Relaxed structures from a DFT study of these cases:
- MoCl5 adsorbed on a full inhibitor layer of butyl(dimethylamino)dimethylsilane (bound by SiMe2(nBu)(NMe2) + H* → SiC6H15* + C2H7N; 2.1 per nm²) on amorphous SiO2 with 4.1 OH per nm²
- the reaction O-H* + MoCl5 → O-MoCl4* + HCl at a full inhibitor layer of butyl(dimethylamino)dimethylsilane (bound by SiMe2(nBu)(NMe2) + H* → SiC6H15* + C2H7N; 2.1 per nm²) on amorphous SiO2 with 4.1 OH per nm²
- the reaction O-[C6H15Si]* + MoCl5 → O-MoCl4* + [C6H15Si]Cl at a full inhibitor layer of butyl(dimethylamino)dimethylsilane (bound by SiMe2(nBu)(NMe2) + H* → SiC6H15* + C2H7N; 2.1 per nm²) on amorphous SiO2 with 4.1 OH per nm²
- MoCl5 adsorbed on a full inhibitor layer of butyl(dimethylamino)dimethylsilane (bound by SiMe2(nBu)(NMe2) + H* → SiC6H15* + C2H7N; 2.1 per nm²), less one molecule per cell, on amorphous SiO2 with 4.1 OH per nm²
- the reaction O-H* + MoCl5 → O-MoCl4* + HCl at a full inhibitor layer of butyl(dimethylamino)dimethylsilane (bound by SiMe2(nBu)(NMe2) + H* → SiC6H15* + C2H7N; 2.1 per nm²), less one molecule per cell, on amorphous SiO2 with 4.1 OH per nm²
- the reaction O-[C6H15Si]* + MoCl5 → O-MoCl4* + [C6H15Si]Cl at a full inhibitor layer of butyl(dimethylamino)dimethylsilane (bound by SiMe2(nBu)(NMe2) + H* → SiC6H15* + C2H7N; 2.1 per nm²), less one molecule per cell, on amorphous SiO2 with 4.1 OH per nm²

They can include metastable forms and reference structures, such as a clean host or a free molecule. Learned potentials proposed many of the starting structures, and made any amorphous part.

A slab (C18Cl5H54MoO60Si32, net moment 1 μB), relaxed in r2SCAN+rVV10 with the first 34 atoms held:
170
Lattice="12.0481 0 0 -0.1842 12.0409 0 0 0 30" pbc="T T F"
H 6.495 8.504 6
H 1.397 2.37 6.221
H 5.891 4.253 6.189
H 11.44 11.547 6.236
O 0.269 11.591 6.618
O 0.771 2.226 6.933
O 8.161 3.645 7.092
H 10.633 4.226 7.212
Si 6.606 3.958 7.436
Si 6.571 8.685 7.449
Si 0.771 0.764 7.654
O 7.192 10.182 7.744
H 2.94 4.14 7.884
Si 9.444 3.98 8.027
O 5.941 2.668 8.148
O 7.549 7.546 8.092
O 5.076 8.57 8.086
O 2.237 0.405 8.21
O 6.488 5.182 8.481
O 9.145 0.083 8.704
O 11.695 0.874 8.784
O 9.067 5.368 8.81
O 3.884 10.753 8.875
O 9.703 2.679 8.951
Si 7.654 6.183 8.968
Si 7.948 10.878 9.001
Si 3.326 0.06 9.346
Si 10.2 1.178 9.301
Si 4.285 9.267 9.312
O 8.806 9.659 9.647
O 2.968 8.441 9.835
O 6.863 11.426 10.101
O 5.329 9.28 10.562
O 2.308 11.819 10.685
Si 3.015 4.3 9.329
O 3.026 5.895 9.47
O 4.471 1.162 9.659
Si 5.363 2.513 9.666
O 4.377 3.741 9.991
O 1.793 3.614 10.145
O 7.305 6.461 10.518
Si 2.853 7.026 10.578
O 6.528 2.617 10.799
O 10.347 1.093 10.902
Si 9.179 9.471 11.219
O 1.405 6.803 11.277
O 11.718 3.281 11.54
O 10.663 10.005 11.479
O 4.125 7.042 11.598
Si 1.282 3.323 11.656
Si 7.092 11.502 11.706
O 9.039 3.17 11.753
O 8.996 7.963 11.751
Si 10.449 2.36 11.922
Si 4.971 8.406 11.922
O 7.962 0.865 12.048
Si 7.606 2.439 12
Si 7.656 7.068 11.966
Si 1.997 0.299 12.128
O 8.147 10.35 12.108
O 1.952 1.933 12.195
O 0.309 11.829 12.33
O 6.405 7.961 12.522
O 1.665 4.585 12.638
Si 1.152 6.131 12.735
O 5.843 11.357 12.724
Si 11.415 10.612 12.771
O 3.996 9.281 12.866
O 7.948 5.916 13.042
O 11.681 6.178 13.315
O 0.27 9.374 13.296
O 2.729 11.632 13.268
O 10.756 1.82 13.405
O 7.099 2.791 13.496
O 1.926 7.173 13.734
O 10.348 11.233 13.839
H 4.311 2.518 13.86
H 3.833 4.208 14.033
Si 3.372 10.303 13.957
H 7.882 10.238 14.247
Si 1.149 8.491 14.329
Si 5.946 11.335 14.382
Si 10.302 0.699 14.476
O 9.321 4.223 14.505
Si 8.567 5.663 14.513
C 4.019 3.282 14.582
H 1.958 2.651 14.706
O 8.757 1.014 14.818
O 6.229 0.793 14.943
Si 7.396 1.912 14.858
Si 11.254 6.558 14.857
O 9.66 6.836 14.863
O 2.288 9.496 14.872
O 7.137 10.344 14.85
O 4.548 10.76 14.948
H 10.123 4.159 15.039
H 5.396 7.955 14.96
H 4.469 6.453 15.136
H 4.873 3.45 15.244
C 2.796 2.86 15.379
O 0.053 7.867 15.363
O 7.406 5.634 15.627
C 5.017 7.226 15.679
O 11.204 0.818 15.798
H 2.157 4.844 15.809
O 11.586 5.308 15.813
H 2.999 1.918 15.902
H 7.372 3.784 16.066
O 7.305 2.824 16.181
H 4.312 7.753 16.329
H 10.636 9.662 16.32
C 2.353 3.923 16.377
H 1.242 10.963 16.453
H 7.827 8.57 16.618
H 9.171 10.609 16.592
H 0.576 2.714 16.662
Si 6.435 6.533 16.655
C 10.164 10.385 16.989
H 3.179 4.17 17.054
C 1.116 3.505 17.198
Si 11.185 11.933 17.178
H 1.734 0.362 17.394
Si 11.964 4.91 17.394
C 7.451 7.901 17.394
C 0.937 11.495 17.36
H 5.394 4.465 17.474
H 9.839 3.645 17.666
H 1.623 6.672 17.749
H 2.586 9.244 17.671
C 5.877 5.322 17.959
H 8.305 7.519 17.961
H 10.013 9.899 17.956
Cl 7.054 11.805 17.958
Cl 4.493 1.394 18.08
H 6.843 8.509 18.071
H 1.412 3.072 18.159
C 10.345 4.456 18.198
H 9.675 5.321 18.202
C 0.68 6.388 18.223
H 0.02 7.259 18.194
H 9.747 1.259 18.431
H 3.362 10.638 18.379
H 6.767 4.914 18.456
H 4.049 6.347 18.516
C 2.565 9.904 18.545
C 10.76 0.897 18.62
C 1.217 10.618 18.587
H 0.436 9.853 18.693
H 11.401 1.759 18.814
C 4.937 5.927 19.006
H 10.48 4.136 19.234
H 0.89 6.16 19.272
H 10.73 0.289 19.528
H 5.431 6.771 19.505
H 1.161 11.229 19.496
Mo 5.996 0.771 19.607
H 3.963 4.098 19.564
H 3.785 8.58 19.772
C 2.831 9.108 19.814
Cl 7.539 2.325 19.96
H 2.048 8.363 19.973
C 4.492 4.921 20.059
H 5.38 4.472 20.518
H 2.708 5.967 20.71
H 2.848 9.761 20.69
Cl 5.783 10.84 20.679
C 3.611 5.528 21.14
Cl 4.626 1.608 21.275
H 4.135 6.325 21.673
H 3.305 4.779 21.873

A slab (C18Cl5H54MoO60Si32, net moment 1 μB), relaxed in r2SCAN+rVV10 with the first 34 atoms held:
170
Lattice="12.0481 0 0 -0.1842 12.0409 0 0 0 30" pbc="T T F"
H 6.495 8.504 6
H 1.397 2.37 6.221
H 5.891 4.253 6.189
H 11.44 11.547 6.236
O 0.269 11.591 6.618
O 0.771 2.226 6.933
O 8.161 3.645 7.092
H 10.633 4.226 7.212
Si 6.606 3.958 7.436
Si 6.571 8.685 7.449
Si 0.771 0.764 7.654
O 7.192 10.182 7.744
H 2.94 4.14 7.884
Si 9.444 3.98 8.027
O 5.941 2.668 8.148
O 7.549 7.546 8.092
O 5.076 8.57 8.086
O 2.237 0.405 8.21
O 6.488 5.182 8.481
O 9.145 0.083 8.704
O 11.695 0.874 8.784
O 9.067 5.368 8.81
O 3.884 10.753 8.875
O 9.703 2.679 8.951
Si 7.654 6.183 8.968
Si 7.948 10.878 9.001
Si 3.326 0.06 9.346
Si 10.2 1.178 9.301
Si 4.285 9.267 9.312
O 8.806 9.659 9.647
O 2.968 8.441 9.835
O 6.863 11.426 10.101
O 5.329 9.28 10.562
O 2.308 11.819 10.685
Si 3.014 4.299 9.33
O 3.016 5.894 9.474
O 4.47 1.163 9.658
Si 5.363 2.513 9.666
O 4.379 3.743 9.99
O 1.795 3.607 10.146
O 7.306 6.46 10.518
Si 2.847 7.027 10.58
O 6.527 2.614 10.801
O 10.348 1.092 10.902
Si 9.178 9.469 11.219
O 1.398 6.813 11.279
O 11.716 3.28 11.537
O 10.661 10.009 11.48
O 4.121 7.04 11.598
Si 1.279 3.324 11.657
Si 7.096 11.501 11.706
O 9.039 3.171 11.751
O 8.996 7.96 11.751
Si 10.448 2.359 11.921
Si 4.968 8.404 11.92
O 7.973 0.861 12.039
Si 7.61 2.434 11.998
Si 7.656 7.065 11.967
Si 1.996 0.304 12.127
O 8.145 10.346 12.109
O 1.953 1.938 12.203
O 0.306 11.838 12.324
O 6.403 7.959 12.52
O 1.651 4.594 12.632
Si 1.139 6.141 12.735
O 5.848 11.367 12.726
Si 11.417 10.618 12.768
O 3.99 9.281 12.858
O 7.946 5.913 13.043
O 11.669 6.186 13.317
O 0.281 9.384 13.284
O 2.726 11.633 13.267
O 10.752 1.819 13.404
O 7.108 2.772 13.497
O 1.915 7.178 13.737
H 3.735 3.974 13.767
O 10.356 11.233 13.846
H 4.516 2.397 13.882
Si 3.368 10.302 13.952
Si 1.144 8.501 14.329
H 7.9 10.243 14.277
Si 5.952 11.327 14.382
Si 10.307 0.7 14.48
C 4.129 3.232 14.464
O 9.315 4.229 14.523
Si 8.554 5.666 14.521
O 8.761 1.004 14.822
Si 7.402 1.902 14.864
H 2.283 2.212 14.915
Si 11.241 6.572 14.86
O 9.645 6.841 14.87
H 5.334 7.936 14.91
O 2.285 9.502 14.877
O 7.135 10.331 14.857
O 4.551 10.751 14.938
O 6.245 0.773 14.973
H 4.973 3.688 14.987
H 4.441 6.409 15.043
H 10.105 4.167 15.077
C 3.06 2.778 15.444
H 2.026 4.636 15.376
O 0.036 7.888 15.354
O 7.38 5.633 15.622
C 4.958 7.187 15.609
O 11.204 0.832 15.801
O 11.582 5.336 15.83
H 7.365 3.78 16.058
H 3.493 2.09 16.179
O 7.302 2.82 16.179
C 2.396 3.953 16.151
H 10.701 9.739 16.236
H 1.486 11.579 16.217
H 4.225 7.684 16.252
H 0.66 2.748 16.604
Si 6.366 6.524 16.62
H 7.627 8.645 16.579
H 3.144 4.522 16.714
H 9.307 10.548 16.958
C 1.244 3.546 17.081
C 10.381 10.366 17.069
H 3.562 10.487 17.22
C 1.123 11.72 17.242
Si 11.322 11.972 17.172
C 7.358 7.916 17.346
H 5.307 4.473 17.423
Si 0.078 4.962 17.368
H 1.783 6.746 17.461
H 1.759 0.62 17.58
H 1.259 9.614 17.707
H 8.274 7.556 17.821
H 10.071 3.679 17.857
C 5.786 5.324 17.924
H 1.628 3.13 18.019
H 10.527 9.789 17.987
C 0.942 6.443 18.09
H 6.764 8.434 18.104
C 1.616 10.566 18.12
H 0.275 7.303 18.189
C 3.138 10.523 18.227
H 7.701 4.378 18.257
C 10.591 4.523 18.319
H 9.9 5.371 18.32
H 9.835 1.17 18.504
H 4.996 5.811 18.513
C 10.889 0.907 18.632
H 3.352 8.395 18.593
H 3.487 11.463 18.671
H 11.453 1.832 18.767
C 6.889 4.809 18.851
C 3.653 9.345 19.044
H 1.337 6.208 19.082
H 4.744 9.352 19.108
H 1.184 10.638 19.127
H 5.957 2.927 19.27
H 10.79 4.259 19.36
H 7.328 5.645 19.409
H 10.979 0.323 19.551
C 6.409 3.749 19.835
Cl 7.92 10.747 19.819
H 8.323 2.768 20.098
H 3.263 9.363 20.065
Cl 9.72 7.33 20.406
H 5.614 4.171 20.461
C 7.537 3.219 20.71
Cl 6.708 8.031 21.169
Mo 8.709 9.18 21.167
H 7.994 4.025 21.29
Cl 10.79 10.182 21.268
H 7.183 2.463 21.413
Cl 8.542 9.403 23.385

A slab (C18Cl5H54MoO60Si32, net moment 1 μB), relaxed in r2SCAN+rVV10 with the first 34 atoms held:
170
Lattice="12.0481 0 0 -0.1842 12.0409 0 0 0 30" pbc="T T F"
H 6.495 8.504 6
H 1.397 2.37 6.221
H 5.891 4.253 6.189
H 11.44 11.547 6.236
O 0.269 11.591 6.618
O 0.771 2.226 6.933
O 8.161 3.645 7.092
H 10.633 4.226 7.212
Si 6.606 3.958 7.436
Si 6.571 8.685 7.449
Si 0.771 0.764 7.654
O 7.192 10.182 7.744
H 2.94 4.14 7.884
Si 9.444 3.98 8.027
O 5.941 2.668 8.148
O 7.549 7.546 8.092
O 5.076 8.57 8.086
O 2.237 0.405 8.21
O 6.488 5.182 8.481
O 9.145 0.083 8.704
O 11.695 0.874 8.784
O 9.067 5.368 8.81
O 3.884 10.753 8.875
O 9.703 2.679 8.951
Si 7.654 6.183 8.968
Si 7.948 10.878 9.001
Si 3.326 0.06 9.346
Si 10.2 1.178 9.301
Si 4.285 9.267 9.312
O 8.806 9.659 9.647
O 2.968 8.441 9.835
O 6.863 11.426 10.101
O 5.329 9.28 10.562
O 2.308 11.819 10.685
Si 3.012 4.3 9.329
O 3.021 5.895 9.469
O 4.471 1.162 9.659
Si 5.361 2.515 9.665
O 4.376 3.742 9.989
O 1.793 3.611 10.147
O 7.305 6.462 10.517
Si 2.853 7.025 10.577
O 6.527 2.624 10.795
O 10.348 1.093 10.902
Si 9.177 9.474 11.222
O 1.407 6.805 11.28
O 11.72 3.28 11.545
O 10.66 10.009 11.488
O 4.127 7.04 11.594
O 9.04 3.173 11.746
Si 1.285 3.322 11.66
Si 7.092 11.505 11.706
O 8.994 7.965 11.752
Si 10.448 2.361 11.921
Si 4.971 8.404 11.921
O 7.959 0.87 12.039
Si 7.607 2.445 11.993
Si 7.657 7.067 11.966
Si 1.996 0.299 12.128
O 8.147 10.355 12.11
O 1.956 1.932 12.199
O 0.306 11.832 12.329
O 6.404 7.958 12.523
O 1.669 4.586 12.638
Si 1.155 6.131 12.736
O 5.841 11.362 12.721
Si 11.418 10.614 12.778
O 3.994 9.275 12.867
O 7.95 5.909 13.036
O 11.681 6.178 13.309
O 0.275 9.376 13.297
O 2.725 11.625 13.266
O 10.746 1.818 13.405
O 7.1 2.797 13.489
O 1.925 7.173 13.739
H 4.353 2.606 13.883
O 10.362 11.234 13.86
Si 3.366 10.297 13.957
H 3.848 4.286 14.076
Si 1.146 8.49 14.335
H 7.907 10.295 14.315
Si 5.935 11.346 14.378
Si 10.291 0.703 14.479
O 9.331 4.21 14.489
Si 8.57 5.646 14.504
C 4.057 3.358 14.616
O 8.734 0.987 14.79
Si 7.392 1.911 14.846
H 2.017 2.669 14.76
O 6.211 0.805 14.936
Si 11.255 6.551 14.853
O 9.659 6.82 14.862
O 2.285 9.494 14.88
O 7.119 10.355 14.867
O 4.543 10.76 14.944
H 10.132 4.145 15.025
H 5.428 7.967 15.01
H 4.915 3.537 15.269
H 4.449 6.514 15.29
C 2.854 2.907 15.426
O 0.044 7.866 15.36
O 7.406 5.608 15.616
O 11.158 0.863 15.818
H 2.185 4.886 15.841
O 11.6 5.299 15.803
C 5.066 7.276 15.774
H 3.091 1.981 15.962
H 7.384 3.773 16.072
O 7.341 2.81 16.179
H 10.591 9.737 16.293
H 1.393 11.429 16.262
C 2.389 3.97 16.415
H 4.43 7.85 16.455
H 7.881 8.595 16.586
H 0.633 2.73 16.692
Si 6.51 6.543 16.681
H 9.188 10.652 16.858
H 3.207 4.228 17.097
C 10.236 10.42 17.067
C 1.15 3.538 17.226
Si 11.241 11.983 17.185
C 1.023 11.65 17.27
Si 11.963 4.916 17.392
C 7.615 7.872 17.359
H 3.335 10.084 17.367
H 1.715 0.535 17.573
H 9.873 3.596 17.62
H 5.566 4.458 17.605
H 1.559 6.732 17.745
H 8.54 7.458 17.769
H 0.965 9.574 17.883
Cl 6.443 11.343 17.874
C 5.98 5.377 18.039
H 10.259 9.884 18.021
H 9.643 5.27 18.14
H 1.442 3.121 18.195
C 10.339 4.424 18.161
C 0.624 6.423 18.221
H -0.064 7.271 18.176
H 7.115 8.423 18.16
C 1.412 10.517 18.223
Cl 4.709 1.795 18.308
C 2.921 10.346 18.346
H 4.055 6.249 18.483
H 9.808 1.203 18.558
H 6.887 5.074 18.58
H 3.352 11.318 18.603
C 10.856 0.914 18.664
H 11.444 1.821 18.81
C 4.981 6 19.015
H 2.916 8.327 19.145
H 10.453 4.116 19.203
H 0.995 10.706 19.221
H 0.834 6.217 19.273
H 5.371 6.952 19.395
C 3.323 9.312 19.386
Mo 6.357 0.764 19.545
H 4.41 9.212 19.455
H 10.937 0.309 19.571
Cl 7.565 2.606 19.698
H 4.216 4.168 19.835
C 4.637 5.109 20.205
H 2.953 9.586 20.377
H 5.562 4.844 20.731
H 2.731 6.03 20.668
Cl 7.695 11.56 20.768
Cl 4.83 0.347 21.136
C 3.667 5.774 21.171
H 4.085 6.701 21.57
H 3.427 5.124 22.014

A slab (C18H54O60Si32), relaxed in r2SCAN+rVV10 with the first 34 atoms held:
164
Lattice="12.0481 0 0 -0.1842 12.0409 0 0 0 30" pbc="T T F"
H 6.495 8.504 6
H 1.397 2.37 6.221
H 5.891 4.253 6.189
H 11.44 11.547 6.236
O 0.269 11.591 6.618
O 0.771 2.226 6.933
O 8.161 3.645 7.092
H 10.633 4.226 7.212
Si 6.606 3.958 7.436
Si 6.571 8.685 7.449
Si 0.771 0.764 7.654
O 7.192 10.182 7.744
H 2.94 4.14 7.884
Si 9.444 3.98 8.027
O 5.941 2.668 8.148
O 7.549 7.546 8.092
O 5.076 8.57 8.086
O 2.237 0.405 8.21
O 6.488 5.182 8.481
O 9.145 0.083 8.704
O 11.695 0.874 8.784
O 9.067 5.368 8.81
O 3.884 10.753 8.875
O 9.703 2.679 8.951
Si 7.654 6.183 8.968
Si 7.948 10.878 9.001
Si 3.326 0.06 9.346
Si 10.2 1.178 9.301
Si 4.285 9.267 9.312
O 8.806 9.659 9.647
O 2.968 8.441 9.835
O 6.863 11.426 10.101
O 5.329 9.28 10.562
O 2.308 11.819 10.685
Si 3.014 4.3 9.33
O 3.022 5.895 9.47
O 4.471 1.163 9.658
Si 5.362 2.514 9.666
O 4.378 3.743 9.99
O 1.796 3.612 10.15
O 7.302 6.464 10.516
Si 2.853 7.026 10.578
O 6.527 2.62 10.798
O 10.35 1.093 10.901
Si 9.179 9.471 11.22
O 1.406 6.807 11.279
O 11.719 3.281 11.541
O 10.662 10.007 11.481
O 4.125 7.041 11.597
O 9.039 3.172 11.749
Si 1.283 3.323 11.661
O 8.995 7.962 11.75
Si 7.096 11.501 11.707
Si 10.449 2.361 11.92
Si 4.97 8.405 11.921
O 7.97 0.864 12.033
Si 7.609 2.437 11.995
Si 7.654 7.068 11.964
Si 1.998 0.303 12.128
O 8.149 10.35 12.109
O 1.957 1.937 12.204
O 0.307 11.837 12.322
O 6.404 7.961 12.523
O 1.659 4.589 12.641
Si 1.148 6.136 12.736
O 5.852 11.362 12.733
Si 11.423 10.615 12.768
O 3.992 9.279 12.863
O 7.942 5.909 13.033
O 11.674 6.188 13.307
O 0.288 9.381 13.28
O 2.725 11.63 13.269
O 10.753 1.818 13.403
O 7.101 2.775 13.493
O 1.922 7.174 13.74
H 3.75 4.103 13.908
O 10.368 11.231 13.853
H 4.469 2.492 13.954
Si 3.369 10.301 13.956
Si 1.148 8.497 14.328
H 7.908 10.261 14.319
Si 5.949 11.33 14.39
Si 10.301 0.7 14.475
O 9.337 4.227 14.484
Si 8.567 5.658 14.501
C 4.106 3.312 14.573
O 8.748 0.983 14.792
Si 11.242 6.572 14.847
Si 7.401 1.899 14.856
H 2.212 2.354 14.94
O 9.647 6.843 14.851
O 2.287 9.497 14.879
O 7.125 10.329 14.875
O 4.547 10.753 14.943
O 6.233 0.782 14.97
H 10.126 4.161 15.037
H 5.391 7.953 15.031
H 4.961 3.707 15.128
H 4.461 6.449 15.18
O 0.036 7.885 15.35
C 3.005 2.85 15.514
H 2.062 4.758 15.563
O 7.408 5.611 15.616
C 5.02 7.205 15.736
O 11.178 0.854 15.808
O 11.575 5.327 15.81
H 7.403 3.774 16.057
H 3.397 2.096 16.208
O 7.344 2.814 16.174
H 1.437 11.484 16.219
C 2.378 4.001 16.293
H 10.639 9.738 16.254
H 4.327 7.716 16.411
H 0.644 2.763 16.66
Si 6.448 6.481 16.678
H 7.828 8.522 16.656
H 3.138 4.491 16.914
H 9.242 10.613 16.892
C 10.302 10.396 17.057
C 1.185 3.574 17.165
C 1.076 11.686 17.234
Si 11.282 11.977 17.17
H 3.468 10.295 17.312
H 5.45 4.372 17.437
Si -0.041 4.956 17.383
C 7.48 7.832 17.427
H 1.74 0.587 17.532
H 1.62 6.769 17.632
H 9.921 3.65 17.704
H 1.124 9.604 17.807
C 5.906 5.228 17.95
H 8.353 7.438 17.954
H 10.374 9.837 17.994
H 1.525 3.165 18.123
H 6.892 8.416 18.141
C 10.416 4.476 18.222
H 9.729 5.328 18.223
C 0.717 6.463 18.166
H 0.028 7.311 18.163
C 1.519 10.56 18.171
C 3.035 10.452 18.304
H 6.801 4.824 18.444
H 4.045 6.179 18.513
H 9.833 1.158 18.574
C 10.892 0.899 18.655
H 3.431 11.411 18.66
H 11.458 1.823 18.779
H 3.075 8.368 18.903
C 4.94 5.775 19.002
H 0.994 6.26 19.203
C 3.463 9.332 19.243
H 1.084 10.703 19.17
H 10.564 4.171 19.26
H 4.55 9.249 19.305
H 4.008 3.906 19.504
H 5.396 6.622 19.529
H 11.02 0.306 19.564
C 4.508 4.731 20.026
H 3.083 9.496 20.255
H 5.399 4.297 20.491
H 2.695 5.743 20.65
C 3.592 5.306 21.097
H 4.094 6.099 21.655
H 3.273 4.546 21.811

A slab (C18H54O60Si32), relaxed in r2SCAN+rVV10 with the first 34 atoms held:
164
Lattice="12.0481 0 0 -0.1842 12.0409 0 0 0 30" pbc="T T F"
H 6.495 8.504 6
H 1.397 2.37 6.221
H 5.891 4.253 6.189
H 11.44 11.547 6.236
O 0.269 11.591 6.618
O 0.771 2.226 6.933
O 8.161 3.645 7.092
H 10.633 4.226 7.212
Si 6.606 3.958 7.436
Si 6.571 8.685 7.449
Si 0.771 0.764 7.654
O 7.192 10.182 7.744
H 2.94 4.14 7.884
Si 9.444 3.98 8.027
O 5.941 2.668 8.148
O 7.549 7.546 8.092
O 5.076 8.57 8.086
O 2.237 0.405 8.21
O 6.488 5.182 8.481
O 9.145 0.083 8.704
O 11.695 0.874 8.784
O 9.067 5.368 8.81
O 3.884 10.753 8.875
O 9.703 2.679 8.951
Si 7.654 6.183 8.968
Si 7.948 10.878 9.001
Si 3.326 0.06 9.346
Si 10.2 1.178 9.301
Si 4.285 9.267 9.312
O 8.806 9.659 9.647
O 2.968 8.441 9.835
O 6.863 11.426 10.101
O 5.329 9.28 10.562
O 2.308 11.819 10.685
Si 3.013 4.299 9.33
O 3.019 5.894 9.472
O 4.471 1.162 9.659
Si 5.362 2.514 9.666
O 4.378 3.743 9.99
O 1.796 3.609 10.149
O 7.301 6.464 10.516
Si 2.851 7.026 10.579
O 6.527 2.618 10.799
O 10.35 1.093 10.902
Si 9.179 9.47 11.219
O 1.403 6.81 11.28
O 11.718 3.28 11.54
O 10.662 10.008 11.48
O 4.124 7.04 11.597
Si 1.282 3.323 11.66
O 8.995 7.961 11.75
Si 7.096 11.5 11.707
O 9.039 3.171 11.753
Si 10.448 2.359 11.921
Si 4.97 8.404 11.921
O 7.971 0.863 12.034
Si 7.609 2.435 11.996
Si 7.654 7.068 11.964
Si 1.998 0.303 12.128
O 8.148 10.348 12.11
O 1.956 1.937 12.206
O 0.308 11.837 12.322
O 6.404 7.961 12.523
O 1.657 4.59 12.638
Si 1.146 6.137 12.736
O 5.853 11.363 12.734
Si 11.423 10.614 12.767
O 3.992 9.28 12.861
O 7.942 5.908 13.033
O 11.673 6.188 13.31
O 0.288 9.38 13.277
O 2.727 11.631 13.268
O 10.754 1.816 13.403
O 7.1 2.77 13.494
O 1.92 7.173 13.741
H 3.725 4.033 13.878
O 10.369 11.229 13.852
H 4.488 2.446 13.968
Si 3.369 10.301 13.954
Si 1.147 8.498 14.327
H 7.902 10.245 14.306
Si 5.951 11.326 14.391
Si 10.303 0.698 14.475
O 9.336 4.229 14.486
Si 8.565 5.659 14.501
C 4.108 3.275 14.564
O 8.751 0.984 14.796
Si 11.239 6.575 14.85
Si 7.401 1.896 14.859
O 9.644 6.846 14.851
O 2.286 9.498 14.876
O 7.126 10.323 14.872
O 4.547 10.752 14.944
O 6.238 0.775 14.977
H 2.249 2.267 14.977
H 10.123 4.162 15.043
H 5.404 7.968 15.018
H 4.955 3.71 15.099
H 4.475 6.459 15.124
O 0.034 7.888 15.351
C 3.026 2.813 15.527
H 2.028 4.692 15.495
O 7.406 5.612 15.615
C 5.019 7.209 15.704
O 11.18 0.85 15.809
O 11.57 5.334 15.817
H 7.397 3.773 16.055
H 3.445 2.102 16.249
O 7.341 2.814 16.175
H 1.411 11.428 16.24
C 2.365 3.976 16.257
H 10.625 9.743 16.263
H 4.308 7.708 16.369
H 0.625 2.753 16.641
Si 6.429 6.477 16.666
H 7.835 8.502 16.678
H 3.107 4.514 16.858
H 9.226 10.621 16.891
C 1.18 3.556 17.142
C 10.284 10.401 17.064
C 1.062 11.677 17.248
Si 11.271 11.978 17.178
H 3.392 10.17 17.292
H 5.353 4.4 17.4
Si -0.019 4.956 17.38
C 7.452 7.821 17.441
H 1.737 0.584 17.5
H 1.664 6.757 17.573
H 9.93 3.688 17.754
C 5.86 5.22 17.923
H 1.056 9.628 17.937
H 8.301 7.42 18
H 10.349 9.842 18.002
H 1.53 3.141 18.093
C 0.787 6.447 18.147
H 6.848 8.417 18.131
H 0.106 7.3 18.195
C 1.506 10.586 18.226
C 10.45 4.507 18.258
H 9.778 5.369 18.271
C 3.021 10.418 18.291
H 6.744 4.762 18.387
H 4.087 6.298 18.547
H 9.816 1.161 18.573
H 3.479 11.378 18.552
C 10.876 0.909 18.655
H 11.437 1.837 18.773
C 4.945 5.793 19.007
H 2.994 8.384 19.041
H 1.116 6.221 19.164
H 1.128 10.805 19.234
H 10.619 4.203 19.294
H 4.531 9.212 19.294
C 3.448 9.348 19.287
H 3.815 4.017 19.424
H 11.009 0.322 19.568
H 5.477 6.568 19.572
C 4.426 4.739 19.979
H 3.137 9.605 20.303
H 5.273 4.173 20.38
H 2.782 5.932 20.743
C 3.62 5.341 21.121
H 4.239 6.01 21.724
H 3.216 4.573 21.783
